Relaxed structures from a DFT study of interstitial H at the coincidence interface of NiAl(110) with Ta-terminated WC-type TaN(0001)

They can include metastable forms and reference structures, such as a clean host or a free molecule. Learned potentials proposed many of the starting structures, and made any amorphous part.

A periodic cell (Al78HN60Ni78Ta80), relaxed in r2SCAN with the first 66 atoms held:
297
Lattice="-8.5906 8.0993 0 -5.7271 -12.149 0 -0.0582 0.4346 23.472" pbc="T T T"
Ni -6.718 -8.091 0.208
Ni -8.602 -3.862 0.227
Ni -9.191 -7.837 0.317
Ni -6.102 -4.305 0.259
Ni -3.56 -4.176 0.258
Ni -12.082 -3.805 0.308
Ni -11.728 -0.152 0.332
Ni -0.564 -0.095 0.284
Ni -8.913 0.208 0.302
Ni -9.167 4.173 0.252
Ni -5.968 4.305 0.345
Al -4.942 -9.923 0.364
Al -4.818 -6.424 0.356
Al -10.448 -5.653 0.384
Al -2.179 -2.166 0.442
Al -10.343 -2.115 0.378
Al -7.555 -1.764 0.414
Al -1.997 1.885 0.4
Al -10.459 2.085 0.374
Al -7.443 2.376 0.408
Al -7.668 6.096 0.378
Al -4.993 -2.033 0.492
Ni -3.462 -0.178 0.512
Ni -6.156 0.343 0.475
Al -4.598 2.141 0.517
Al -7.687 -6.005 0.758
N -4.347 -6.405 20.047
N -5.057 -9.253 20.054
N -7.192 -7.238 20.104
N -9.377 -5.212 20.108
N -6.496 -4.389 20.088
N -3.619 -3.574 20.053
N -11.529 -3.186 20.069
N -8.662 -2.391 20.101
N -5.774 -1.571 20.094
N -2.891 -0.736 20.09
N -10.801 -0.348 20.075
N -7.946 0.446 20.101
N -5.075 1.257 20.11
N -2.199 2.089 20.079
N -10.095 2.502 20.054
N -7.24 3.281 20.074
N -4.354 4.089 20.077
N -9.35 5.323 20.077
N -6.504 6.116 20.08
N -8.64 8.171 20.066
Ta -6.258 -10.439 21.516
Ta -8.389 -8.433 21.543
Ta -5.473 -7.631 21.539
Ta -10.57 -6.49 21.504
Ta -4.807 -4.744 21.475
Ta -12.706 -4.4 21.525
Ta -6.971 -2.798 21.55
Ta -4.045 -1.955 21.532
Ta -12.017 -1.556 21.528
Ta -1.183 -1.141 21.531
Ta -9.159 -0.771 21.541
Ta -11.3 1.288 21.519
Ta -8.502 2.066 21.524
Ta -5.632 2.887 21.543
Ta -10.563 4.123 21.522
Ta -7.689 4.861 21.549
Ta -7.681 -5.612 21.599
Ta -9.924 -3.611 21.555
Ta -6.274 0.002 21.598
Ta -3.388 0.92 21.597
Ni -3.387 -6.094 2.349
Ni -11.935 -1.964 2.34
Ni -6.313 -10.102 2.405
Al -4.827 -8.109 2.391
Ni -11.896 -5.931 2.375
Al -13.416 -3.981 2.357
Al -4.818 -4.043 2.415
Al -1.976 -4.033 2.375
Al -10.457 -3.915 2.404
Ni -8.973 -1.919 2.431
Al -1.965 -0.004 2.427
Al -10.442 0.063 2.374
Ni -9.025 2.131 2.376
Al -7.613 4.186 2.376
Ni -9.13 6.121 2.381
Al -7.713 -8.062 2.469
Ni -6.175 -6.064 2.541
Al -7.598 -3.96 2.472
Ni -3.467 -2.002 2.512
Ni -6.235 -1.925 2.543
Al -7.613 0.139 2.451
Al -4.815 0.075 2.516
Ni -6.161 2.149 2.49
Ni -3.35 2.058 2.523
Al -4.768 4.161 2.45
Ni -9.146 -5.98 2.576
Al -4.801 -10.042 4.387
Ni -6.242 -8.016 4.45
Ni -3.377 -3.951 4.428
Ni -11.956 -3.935 4.384
Al -1.932 -1.958 4.448
Al -10.499 -1.94 4.413
Ni -11.924 0.065 4.383
Ni -0.509 0.065 4.413
Al -10.508 2.108 4.398
Ni -9.076 4.142 4.375
Ni -6.211 4.122 4.444
Al -7.644 6.162 4.404
Al -7.669 -10.05 4.475
Ni -9.125 -8.007 4.509
Al -10.558 -5.975 4.518
Al -7.673 -5.996 4.519
Al -4.762 -6.009 4.466
Ni -9.08 -3.974 4.483
Ni -6.232 -4.005 4.496
Al -7.657 -1.947 4.525
Al -4.83 -1.947 4.538
Ni -9.064 0.088 4.459
Ni -6.24 0.096 4.538
Ni -3.382 0.059 4.508
Al -7.652 2.124 4.471
Al -4.797 2.105 4.525
Ni -6.234 -9.994 6.418
Al -4.776 -7.99 6.419
Ni -3.348 -5.947 6.443
Al -13.404 -3.945 6.401
Ni -11.958 -1.931 6.411
Al -10.521 0.094 6.434
Al -10.5 4.147 6.426
Al -7.63 4.129 6.443
Ni -9.057 6.161 6.445
Al -7.684 -7.985 6.49
Ni -11.988 -5.957 6.514
Ni -6.231 -5.984 6.511
Al -10.548 -3.963 6.477
Al -7.676 -3.954 6.547
Al -4.826 -3.939 6.472
Ni -9.118 -1.947 6.51
Ni -3.346 -1.933 6.497
Al -7.682 0.083 6.544
Al -1.928 0.099 6.455
Ni -9.097 2.122 6.471
Ni -3.368 2.128 6.508
Al -4.823 4.142 6.546
Ni -9.125 -5.977 6.573
Ni -6.258 -1.918 6.581
Al -4.794 0.088 6.557
Ni -6.23 2.084 6.551
Al -4.846 -9.993 8.409
Ni -6.214 -7.921 8.429
Ni -12.078 -3.961 8.435
Ni -3.401 -3.912 8.386
Ni -11.937 0.075 8.415
Ni -0.509 0.136 8.408
Ni -9.024 4.113 8.398
Al -7.641 -9.953 8.505
Al -4.773 -5.914 8.484
Al -10.573 -1.984 8.503
Al -1.862 -1.897 8.484
Ni -9.185 0.052 8.534
Ni -3.262 0.128 8.528
Al -10.562 2.103 8.475
Al -7.682 6.129 8.538
Ni -9.073 -7.96 8.57
Al -10.603 -6.014 8.578
Al -7.657 -5.896 8.574
Ni -9.173 -3.966 8.565
Ni -6.195 -3.881 8.589
Al -7.717 -1.935 8.592
Al -4.749 -1.865 8.557
Ni -6.245 0.085 8.613
Al -7.709 2.046 8.552
Al -4.747 2.106 8.578
Ni -6.271 4.059 8.591
Al -10.531 4.168 10.195
Al -4.704 -7.893 10.343
Ni -12.113 -2.082 10.384
Ni -6.207 -9.713 10.489
Al -7.512 -7.682 10.543
Al -10.825 -4.09 10.507
Al -13.607 -3.977 10.459
Al -10.625 -0.084 10.537
Al -1.857 0.299 10.539
Ni -5.988 -5.768 10.61
Ni -3.468 -5.769 10.61
Al -7.718 -4.001 10.578
Al -4.729 -3.597 10.571
Ni -6.387 -1.759 10.645
Al -4.654 -0.06 10.576
Al -7.836 0.23 10.589
Ni -6.04 1.908 10.616
Al -7.698 3.746 10.592
Al -4.774 4.142 10.58
Ni -9.267 -5.888 10.708
Ni -9.189 -2.073 10.66
Ni -2.9 -1.805 10.722
Ni -3.223 2.27 10.653
Ni -8.967 5.889 10.702
Ni -6.432 6.004 10.702
Ni -9.6 2.07 10.752
H -3.915 -8.002 12.249
Ta -6.264 -10.53 12.829
Ta -10.534 4.11 12.822
Ta -8.492 -8.471 12.906
Ta -5.668 -7.648 12.877
Ta -10.549 -6.411 12.908
Ta -7.681 -5.671 12.878
Ta -4.827 -4.877 12.917
Ta -12.625 -4.398 12.891
Ta -9.751 -3.585 12.902
Ta -6.961 -2.783 12.901
Ta -4.185 -1.995 12.872
Ta -11.934 -1.595 12.851
Ta -1.24 -1.178 12.88
Ta -9.102 -0.724 12.907
Ta -6.273 0.06 12.899
Ta -3.419 0.848 12.89
Ta -11.192 1.317 12.903
Ta -8.307 2.091 12.884
Ta -5.555 2.904 12.909
Ta -7.658 4.974 12.953
N -5.062 -9.281 14.317
N -6.493 -4.419 14.347
N -3.641 -3.594 14.317
N -11.467 -3.173 14.343
N -2.926 -0.772 14.332
N -10.771 -0.347 14.348
N -2.21 2.061 14.333
N -10.039 2.483 14.323
N -9.349 5.331 14.34
N -8.631 8.144 14.332
N -7.23 -7.253 14.355
N -4.341 -6.44 14.352
N -9.336 -5.214 14.358
N -8.625 -2.364 14.36
N -5.79 -1.57 14.362
N -7.906 0.462 14.371
N -5.061 1.268 14.356
N -7.197 3.313 14.383
N -4.355 4.115 14.377
N -6.472 6.14 14.376
Ta -6.253 -10.48 15.749
Ta -10.548 4.107 15.742
Ta -8.405 -8.459 15.778
Ta -5.539 -7.651 15.759
Ta -10.545 -6.42 15.789
Ta -7.685 -5.619 15.779
Ta -4.822 -4.81 15.766
Ta -12.693 -4.392 15.768
Ta -9.825 -3.586 15.778
Ta -6.968 -2.784 15.782
Ta -4.108 -1.974 15.764
Ta -11.978 -1.565 15.754
Ta -1.247 -1.158 15.761
Ta -9.111 -0.752 15.781
Ta -6.252 0.055 15.785
Ta -3.392 0.859 15.773
Ta -11.262 1.269 15.764
Ta -8.396 2.086 15.777
Ta -5.538 2.891 15.788
Ta -7.685 4.921 15.788
N -5.06 -9.261 17.196
N -7.21 -7.236 17.218
N -4.347 -6.43 17.199
N -9.351 -5.211 17.226
N -6.499 -4.405 17.219
N -3.626 -3.586 17.198
N -11.502 -3.183 17.21
N -8.64 -2.376 17.225
N -5.777 -1.567 17.223
N -2.914 -0.753 17.213
N -10.789 -0.351 17.208
N -7.923 0.457 17.225
N -5.06 1.264 17.229
N -2.198 2.075 17.212
N -10.074 2.49 17.2
N -7.21 3.292 17.226
N -4.347 4.098 17.226
N -9.362 5.322 17.206
N -6.493 6.133 17.22
N -8.64 8.157 17.201
Ta -6.256 -10.468 18.643
Ta -5.541 -7.632 18.646
Ta -4.826 -4.798 18.637
Ta -12.701 -4.399 18.65
Ta -11.985 -1.562 18.645
Ta -11.27 1.275 18.642
Ta -10.552 4.114 18.637
Ta -8.404 -8.449 18.663
Ta -10.553 -6.429 18.661
Ta -7.689 -5.615 18.682
Ta -9.839 -3.593 18.667
Ta -6.977 -2.78 18.669
Ta -4.106 -1.959 18.656
Ta -1.244 -1.151 18.652
Ta -9.124 -0.759 18.665
Ta -6.257 0.05 18.68
Ta -3.393 0.867 18.673
Ta -8.41 2.075 18.657
Ta -5.544 2.879 18.671
Ta -7.692 4.915 18.66

A periodic cell (Al78HN60Ni78Ta80), relaxed in r2SCAN with the first 66 atoms held:
297
Lattice="-8.5906 8.0993 0 -5.7271 -12.149 0 -0.0582 0.4346 23.472" pbc="T T T"
Ni -6.718 -8.091 0.208
Ni -8.602 -3.862 0.227
Ni -9.191 -7.837 0.317
Ni -6.102 -4.305 0.259
Ni -3.56 -4.176 0.258
Ni -12.082 -3.805 0.308
Ni -11.728 -0.152 0.332
Ni -0.564 -0.095 0.284
Ni -8.913 0.208 0.302
Ni -9.167 4.173 0.252
Ni -5.968 4.305 0.345
Al -4.942 -9.923 0.364
Al -4.818 -6.424 0.356
Al -10.448 -5.653 0.384
Al -2.179 -2.166 0.442
Al -10.343 -2.115 0.378
Al -7.555 -1.764 0.414
Al -1.997 1.885 0.4
Al -10.459 2.085 0.374
Al -7.443 2.376 0.408
Al -7.668 6.096 0.378
Al -4.993 -2.033 0.492
Ni -3.462 -0.178 0.512
Ni -6.156 0.343 0.475
Al -4.598 2.141 0.517
Al -7.687 -6.005 0.758
N -4.347 -6.405 20.047
N -5.057 -9.253 20.054
N -7.192 -7.238 20.104
N -9.377 -5.212 20.108
N -6.496 -4.389 20.088
N -3.619 -3.574 20.053
N -11.529 -3.186 20.069
N -8.662 -2.391 20.101
N -5.774 -1.571 20.094
N -2.891 -0.736 20.09
N -10.801 -0.348 20.075
N -7.946 0.446 20.101
N -5.075 1.257 20.11
N -2.199 2.089 20.079
N -10.095 2.502 20.054
N -7.24 3.281 20.074
N -4.354 4.089 20.077
N -9.35 5.323 20.077
N -6.504 6.116 20.08
N -8.64 8.171 20.066
Ta -6.258 -10.439 21.516
Ta -8.389 -8.433 21.543
Ta -5.473 -7.631 21.539
Ta -10.57 -6.49 21.504
Ta -4.807 -4.744 21.475
Ta -12.706 -4.4 21.525
Ta -6.971 -2.798 21.55
Ta -4.045 -1.955 21.532
Ta -12.017 -1.556 21.528
Ta -1.183 -1.141 21.531
Ta -9.159 -0.771 21.541
Ta -11.3 1.288 21.519
Ta -8.502 2.066 21.524
Ta -5.632 2.887 21.543
Ta -10.563 4.123 21.522
Ta -7.689 4.861 21.549
Ta -7.681 -5.612 21.599
Ta -9.924 -3.611 21.555
Ta -6.274 0.002 21.598
Ta -3.388 0.92 21.597
Ni -3.379 -6.101 2.349
Ni -11.928 -1.971 2.342
Ni -6.304 -10.111 2.408
Al -4.818 -8.116 2.395
Ni -11.885 -5.939 2.376
Al -4.81 -4.051 2.412
Al -13.408 -3.99 2.357
Al -1.967 -4.04 2.374
Al -10.445 -3.922 2.401
Ni -8.964 -1.926 2.429
Al -1.957 -0.01 2.429
Al -10.434 0.056 2.373
Ni -9.017 2.125 2.377
Al -7.604 4.18 2.379
Ni -9.123 6.114 2.381
Al -7.701 -8.07 2.473
Ni -6.167 -6.071 2.537
Al -7.587 -3.966 2.468
Ni -3.461 -2.009 2.511
Ni -6.226 -1.929 2.541
Al -7.605 0.133 2.451
Al -4.807 0.071 2.519
Ni -6.152 2.144 2.495
Ni -3.339 2.052 2.527
Al -4.757 4.152 2.456
Ni -9.134 -5.989 2.58
Ni -11.938 -3.953 4.381
Ni -3.368 -3.967 4.424
Al -13.377 -1.961 4.391
Al -10.483 -1.957 4.41
Al -1.922 -1.973 4.447
Ni -11.909 0.047 4.386
Ni -0.493 0.045 4.416
Al -10.496 2.093 4.396
Ni -9.065 4.127 4.377
Al -7.629 6.145 4.403
Al -7.648 -10.067 4.486
Ni -9.1 -8.023 4.519
Ni -6.225 -8.033 4.457
Al -10.538 -5.994 4.519
Al -7.652 -6.015 4.522
Al -4.751 -6.029 4.464
Ni -9.06 -3.99 4.476
Ni -6.217 -4.019 4.487
Al -7.641 -1.961 4.521
Al -4.818 -1.96 4.536
Ni -3.367 0.045 4.513
Ni -9.051 0.074 4.458
Ni -6.225 0.086 4.54
Al -7.639 2.11 4.474
Al -4.778 2.092 4.535
Ni -6.196 4.107 4.453
Ni -6.195 -10.027 6.439
Al -4.749 -8.021 6.426
Ni -3.335 -5.969 6.436
Al -13.376 -3.974 6.405
Ni -11.929 -1.963 6.41
Al -10.504 0.071 6.435
Al -10.489 4.127 6.424
Al -7.615 4.105 6.45
Ni -9.041 6.138 6.44
Al -7.641 -8.017 6.512
Ni -11.962 -5.989 6.507
Ni -6.201 -6.015 6.52
Al -10.515 -3.994 6.469
Al -7.653 -3.983 6.542
Al -4.814 -3.963 6.464
Ni -9.093 -1.97 6.5
Ni -3.339 -1.956 6.495
Al -7.666 0.064 6.543
Al -1.907 0.076 6.46
Ni -9.087 2.102 6.473
Ni -3.337 2.105 6.524
Ni -9.091 -6.015 6.571
Ni -6.241 -1.939 6.578
Al -4.776 0.07 6.563
Ni -6.214 2.062 6.558
Al -4.798 4.111 6.554
Ni -12.015 -4.01 8.425
Ni -3.401 -3.936 8.376
Al -13.358 -1.937 8.436
Ni -11.91 0.045 8.427
Ni -0.48 0.098 8.413
Ni -9.021 4.086 8.401
Al -7.59 -9.986 8.521
Ni -6.129 -7.967 8.47
Al -4.744 -5.958 8.498
Al -10.53 -2.019 8.495
Al -1.854 -1.926 8.471
Ni -9.168 0.028 8.529
Ni -3.239 0.104 8.539
Al -10.552 2.076 8.472
Al -7.657 6.095 8.524
Ni -9.035 -8.007 8.577
Al -10.567 -6.069 8.568
Al -7.62 -5.95 8.578
Ni -9.135 -4.012 8.559
Ni -6.176 -3.922 8.575
Al -7.694 -1.965 8.587
Al -4.74 -1.885 8.559
Ni -6.236 0.066 8.614
Al -7.699 2.025 8.555
Al -4.721 2.077 8.585
Ni -6.253 4.018 8.601
Al -10.545 4.13 10.188
Al -13.543 -3.969 10.417
Ni -11.968 -2.189 10.443
Ni -6.111 -9.771 10.484
Al -4.584 -7.955 10.46
Al -7.446 -7.765 10.546
Al -10.756 -4.213 10.499
Al -10.587 -0.115 10.547
Al -1.824 0.261 10.545
Ni -5.985 -5.821 10.595
Ni -3.472 -5.774 10.623
Al -7.682 -4.021 10.575
Al -4.735 -3.619 10.567
Ni -6.379 -1.769 10.648
Al -4.646 -0.075 10.576
Al -7.826 0.212 10.589
Ni -6.027 1.893 10.616
Al -7.698 3.728 10.596
Al -4.742 4.111 10.58
Ni -9.01 5.87 10.609
Ni -9.162 -5.97 10.702
Ni -9.161 -2.104 10.66
Ni -2.916 -1.835 10.7
Ni -3.183 2.24 10.66
Ni -6.424 5.955 10.683
Ni -9.598 2.045 10.751
H -8.181 6.561 12.109
Ta -6.287 -10.524 12.832
Ta -11.988 -1.495 12.826
Ta -10.556 4.106 12.822
Ta -8.497 -8.457 12.907
Ta -5.634 -7.645 12.888
Ta -10.555 -6.406 12.898
Ta -7.682 -5.669 12.883
Ta -4.848 -4.872 12.92
Ta -12.604 -4.363 12.893
Ta -9.766 -3.558 12.888
Ta -6.978 -2.779 12.905
Ta -4.2 -1.997 12.867
Ta -1.292 -1.178 12.899
Ta -9.116 -0.717 12.907
Ta -6.278 0.064 12.899
Ta -3.429 0.853 12.89
Ta -11.254 1.285 12.876
Ta -8.332 2.087 12.885
Ta -5.57 2.909 12.908
Ta -7.664 4.937 12.967
N -5.078 -9.27 14.32
N -4.356 -6.44 14.35
N -9.345 -5.205 14.346
N -3.653 -3.594 14.317
N -11.481 -3.162 14.329
N -2.935 -0.771 14.33
N -10.79 -0.34 14.342
N -2.222 2.068 14.335
N -10.058 2.481 14.318
N -9.363 5.326 14.345
N -8.641 8.15 14.331
N -7.238 -7.247 14.363
N -6.506 -4.413 14.352
N -8.638 -2.358 14.36
N -5.8 -1.567 14.36
N -7.916 0.465 14.371
N -5.07 1.273 14.357
N -7.207 3.314 14.384
N -4.365 4.122 14.373
N -6.478 6.146 14.37
Ta -11.988 -1.559 15.748
Ta -10.558 4.106 15.741
Ta -6.262 -10.476 15.75
Ta -8.413 -8.453 15.779
Ta -5.549 -7.647 15.762
Ta -10.552 -6.414 15.784
Ta -7.695 -5.614 15.78
Ta -4.831 -4.808 15.767
Ta -12.699 -4.386 15.766
Ta -9.835 -3.58 15.771
Ta -6.977 -2.78 15.782
Ta -4.117 -1.972 15.764
Ta -1.254 -1.156 15.766
Ta -9.123 -0.747 15.779
Ta -6.261 0.058 15.785
Ta -3.4 0.863 15.774
Ta -11.272 1.273 15.758
Ta -8.408 2.087 15.776
Ta -5.544 2.894 15.788
Ta -7.692 4.923 15.792
N -5.067 -9.26 17.198
N -7.217 -7.233 17.22
N -4.353 -6.427 17.2
N -9.358 -5.206 17.224
N -6.506 -4.402 17.22
N -3.632 -3.584 17.198
N -11.508 -3.179 17.207
N -8.647 -2.373 17.223
N -5.783 -1.564 17.223
N -2.92 -0.751 17.213
N -10.795 -0.348 17.206
N -7.929 0.459 17.224
N -5.066 1.267 17.229
N -2.204 2.077 17.212
N -10.08 2.491 17.199
N -7.215 3.293 17.225
N -4.353 4.101 17.225
N -9.366 5.323 17.206
N -6.498 6.136 17.218
N -8.645 8.159 17.201
Ta -6.259 -10.467 18.643
Ta -5.545 -7.631 18.648
Ta -4.83 -4.797 18.637
Ta -12.704 -4.398 18.648
Ta -11.989 -1.56 18.644
Ta -11.274 1.276 18.641
Ta -10.555 4.115 18.637
Ta -8.408 -8.448 18.663
Ta -10.556 -6.427 18.66
Ta -7.693 -5.614 18.682
Ta -9.842 -3.591 18.665
Ta -6.981 -2.778 18.669
Ta -4.109 -1.958 18.656
Ta -1.247 -1.15 18.653
Ta -9.127 -0.758 18.664
Ta -6.26 0.051 18.68
Ta -3.396 0.868 18.673
Ta -8.413 2.076 18.657
Ta -5.547 2.88 18.671
Ta -7.695 4.916 18.66

A periodic cell (Al78HN60Ni78Ta80), relaxed in r2SCAN with the first 66 atoms held:
297
Lattice="-8.5906 8.0993 0 -5.7271 -12.149 0 -0.0582 0.4346 23.472" pbc="T T T"
Ni -6.718 -8.091 0.208
Ni -8.602 -3.862 0.227
Ni -9.191 -7.837 0.317
Ni -6.102 -4.305 0.259
Ni -3.56 -4.176 0.258
Ni -12.082 -3.805 0.308
Ni -11.728 -0.152 0.332
Ni -0.564 -0.095 0.284
Ni -8.913 0.208 0.302
Ni -9.167 4.173 0.252
Ni -5.968 4.305 0.345
Al -4.942 -9.923 0.364
Al -4.818 -6.424 0.356
Al -10.448 -5.653 0.384
Al -2.179 -2.166 0.442
Al -10.343 -2.115 0.378
Al -7.555 -1.764 0.414
Al -1.997 1.885 0.4
Al -10.459 2.085 0.374
Al -7.443 2.376 0.408
Al -7.668 6.096 0.378
Al -4.993 -2.033 0.492
Ni -3.462 -0.178 0.512
Ni -6.156 0.343 0.475
Al -4.598 2.141 0.517
Al -7.687 -6.005 0.758
N -4.347 -6.405 20.047
N -5.057 -9.253 20.054
N -7.192 -7.238 20.104
N -9.377 -5.212 20.108
N -6.496 -4.389 20.088
N -3.619 -3.574 20.053
N -11.529 -3.186 20.069
N -8.662 -2.391 20.101
N -5.774 -1.571 20.094
N -2.891 -0.736 20.09
N -10.801 -0.348 20.075
N -7.946 0.446 20.101
N -5.075 1.257 20.11
N -2.199 2.089 20.079
N -10.095 2.502 20.054
N -7.24 3.281 20.074
N -4.354 4.089 20.077
N -9.35 5.323 20.077
N -6.504 6.116 20.08
N -8.64 8.171 20.066
Ta -6.258 -10.439 21.516
Ta -8.389 -8.433 21.543
Ta -5.473 -7.631 21.539
Ta -10.57 -6.49 21.504
Ta -4.807 -4.744 21.475
Ta -12.706 -4.4 21.525
Ta -6.971 -2.798 21.55
Ta -4.045 -1.955 21.532
Ta -12.017 -1.556 21.528
Ta -1.183 -1.141 21.531
Ta -9.159 -0.771 21.541
Ta -11.3 1.288 21.519
Ta -8.502 2.066 21.524
Ta -5.632 2.887 21.543
Ta -10.563 4.123 21.522
Ta -7.689 4.861 21.549
Ta -7.681 -5.612 21.599
Ta -9.924 -3.611 21.555
Ta -6.274 0.002 21.598
Ta -3.388 0.92 21.597
Ni -3.381 -6.099 2.348
Ni -11.928 -1.969 2.341
Ni -6.303 -10.109 2.406
Al -4.818 -8.114 2.395
Ni -11.885 -5.937 2.378
Al -13.407 -3.988 2.357
Al -4.811 -4.048 2.413
Al -1.969 -4.037 2.374
Al -10.446 -3.92 2.403
Ni -8.965 -1.923 2.43
Al -1.956 -0.009 2.428
Al -10.436 0.058 2.373
Ni -9.018 2.126 2.375
Al -7.604 4.182 2.377
Ni -9.123 6.116 2.381
Al -7.7 -8.067 2.474
Ni -6.168 -6.068 2.539
Al -7.588 -3.964 2.47
Ni -3.461 -2.006 2.511
Ni -6.227 -1.927 2.542
Al -7.606 0.135 2.45
Al -4.806 0.073 2.517
Ni -6.151 2.146 2.492
Ni -3.338 2.055 2.524
Al -4.756 4.155 2.454
Ni -9.133 -5.986 2.582
Ni -3.368 -3.96 4.424
Ni -11.94 -3.95 4.382
Al -13.376 -1.957 4.391
Al -10.485 -1.953 4.412
Al -1.921 -1.968 4.447
Ni -0.493 0.049 4.414
Ni -11.911 0.051 4.386
Al -10.499 2.097 4.392
Ni -9.066 4.129 4.374
Ni -6.195 4.112 4.449
Al -7.631 6.148 4.404
Al -7.648 -10.061 4.484
Ni -9.1 -8.019 4.519
Ni -6.224 -8.028 4.46
Al -10.539 -5.989 4.521
Al -7.652 -6.009 4.525
Al -4.75 -6.022 4.466
Ni -9.062 -3.986 4.483
Ni -6.217 -4.012 4.493
Al -7.643 -1.957 4.523
Al -4.817 -1.955 4.538
Ni -9.053 0.078 4.457
Ni -6.225 0.089 4.538
Ni -3.366 0.05 4.51
Al -7.639 2.114 4.468
Al -4.777 2.096 4.528
Ni -6.197 -10.015 6.436
Al -4.747 -8.012 6.428
Ni -3.331 -5.96 6.438
Al -13.378 -3.966 6.404
Ni -11.931 -1.958 6.414
Al -10.507 0.076 6.434
Al -10.487 4.135 6.42
Al -7.615 4.112 6.441
Ni -9.043 6.144 6.446
Al -7.642 -8.006 6.512
Ni -11.967 -5.982 6.512
Ni -6.2 -6.003 6.522
Al -10.52 -3.989 6.477
Al -7.656 -3.976 6.548
Al -4.808 -3.955 6.468
Ni -9.098 -1.965 6.504
Ni -3.333 -1.946 6.499
Al -7.666 0.068 6.539
Al -1.906 0.086 6.455
Ni -9.09 2.106 6.461
Ni -6.21 2.07 6.545
Ni -3.339 2.115 6.519
Ni -9.094 -6.006 6.576
Ni -6.242 -1.935 6.579
Al -4.777 0.076 6.56
Al -4.8 4.121 6.551
Ni -12.033 -4.005 8.432
Ni -3.384 -3.93 8.379
Al -13.366 -1.928 8.437
Ni -11.907 0.055 8.434
Ni -0.481 0.125 8.405
Ni -9.019 4.102 8.389
Al -7.596 -9.971 8.518
Ni -6.129 -7.955 8.47
Al -4.739 -5.95 8.495
Al -10.542 -2.016 8.503
Al -1.846 -1.907 8.483
Ni -9.17 0.033 8.521
Ni -3.238 0.118 8.526
Al -7.694 2.044 8.523
Al -10.543 2.087 8.473
Al -7.665 6.105 8.533
Ni -9.041 -7.992 8.577
Al -10.573 -6.057 8.571
Al -7.62 -5.939 8.58
Ni -9.145 -4.005 8.574
Ni -6.166 -3.917 8.573
Al -7.698 -1.96 8.59
Al -4.731 -1.878 8.557
Ni -6.241 0.072 8.619
Al -4.726 2.09 8.579
Ni -6.259 4.038 8.594
Al -10.52 4.153 10.191
Al -13.58 -4.017 10.441
Ni -12.012 -2.198 10.449
Ni -6.12 -9.77 10.482
Al -4.587 -7.951 10.46
Al -7.449 -7.759 10.547
Al -10.779 -4.211 10.508
Al -1.837 0.273 10.541
Ni -5.978 -5.826 10.591
Ni -3.462 -5.769 10.611
Al -7.666 -4.016 10.573
Al -4.717 -3.627 10.566
Ni -6.327 -1.766 10.611
Al -10.59 -0.122 10.55
Al -4.631 -0.052 10.569
Al -7.842 0.283 10.554
Ni -6.022 1.904 10.616
Al -7.701 3.724 10.59
Al -4.748 4.127 10.579
Ni -9.158 -5.954 10.7
Ni -9.192 -2.123 10.654
Ni -2.914 -1.825 10.708
Ni -3.193 2.253 10.655
Ni -8.98 5.882 10.699
Ni -6.45 5.956 10.702
Ni -9.61 2.055 10.766
H -7.444 -1.161 12.058
Ta -6.283 -10.526 12.831
Ta -11.992 -1.507 12.828
Ta -10.551 4.11 12.823
Ta -8.499 -8.459 12.907
Ta -5.634 -7.646 12.889
Ta -10.556 -6.402 12.898
Ta -7.68 -5.671 12.881
Ta -4.841 -4.879 12.921
Ta -12.636 -4.391 12.886
Ta -9.776 -3.562 12.895
Ta -6.967 -2.824 12.923
Ta -4.183 -1.998 12.872
Ta -1.245 -1.182 12.882
Ta -9.155 -0.709 12.92
Ta -6.258 0.079 12.903
Ta -3.423 0.855 12.89
Ta -11.261 1.288 12.877
Ta -8.331 2.096 12.888
Ta -5.567 2.916 12.907
Ta -7.67 4.973 12.95
N -5.078 -9.272 14.322
N -9.347 -5.206 14.349
N -3.65 -3.593 14.319
N -11.482 -3.164 14.331
N -2.933 -0.77 14.33
N -10.791 -0.341 14.342
N -5.071 1.272 14.35
N -2.221 2.067 14.336
N -10.057 2.482 14.318
N -9.359 5.33 14.341
N -8.64 8.148 14.33
N -7.239 -7.249 14.364
N -4.355 -6.442 14.355
N -6.503 -4.417 14.357
N -8.64 -2.361 14.362
N -5.795 -1.569 14.361
N -7.918 0.464 14.368
N -7.209 3.316 14.381
N -4.366 4.122 14.374
N -6.482 6.145 14.368
Ta -6.262 -10.478 15.75
Ta -11.988 -1.562 15.749
Ta -10.555 4.107 15.742
Ta -8.414 -8.454 15.779
Ta -5.549 -7.648 15.764
Ta -10.553 -6.415 15.784
Ta -7.696 -5.617 15.781
Ta -4.829 -4.809 15.769
Ta -12.7 -4.387 15.763
Ta -9.837 -3.582 15.774
Ta -6.977 -2.782 15.787
Ta -4.114 -1.972 15.764
Ta -1.253 -1.157 15.761
Ta -9.123 -0.749 15.783
Ta -6.26 0.057 15.786
Ta -3.399 0.861 15.773
Ta -11.271 1.273 15.759
Ta -8.407 2.088 15.775
Ta -5.546 2.894 15.786
Ta -7.692 4.923 15.787
N -5.067 -9.26 17.198
N -7.218 -7.234 17.221
N -4.352 -6.427 17.201
N -9.358 -5.208 17.225
N -6.505 -4.403 17.221
N -3.631 -3.585 17.199
N -11.509 -3.18 17.207
N -8.646 -2.374 17.224
N -5.782 -1.564 17.222
N -2.919 -0.751 17.213
N -10.795 -0.349 17.207
N -7.929 0.458 17.224
N -5.066 1.266 17.227
N -2.204 2.077 17.212
N -10.079 2.49 17.199
N -7.215 3.293 17.224
N -4.353 4.1 17.224
N -9.366 5.323 17.206
N -6.498 6.135 17.218
N -8.645 8.158 17.201
Ta -6.259 -10.467 18.643
Ta -5.545 -7.632 18.648
Ta -4.829 -4.797 18.638
Ta -12.704 -4.398 18.648
Ta -11.989 -1.561 18.644
Ta -11.273 1.276 18.641
Ta -10.555 4.115 18.637
Ta -8.408 -8.449 18.663
Ta -10.557 -6.428 18.659
Ta -7.693 -5.614 18.683
Ta -9.842 -3.592 18.666
Ta -6.98 -2.779 18.67
Ta -4.109 -1.958 18.657
Ta -1.246 -1.15 18.652
Ta -9.127 -0.758 18.664
Ta -6.26 0.051 18.68
Ta -3.396 0.868 18.673
Ta -8.413 2.076 18.657
Ta -5.548 2.88 18.67
Ta -7.695 4.916 18.659
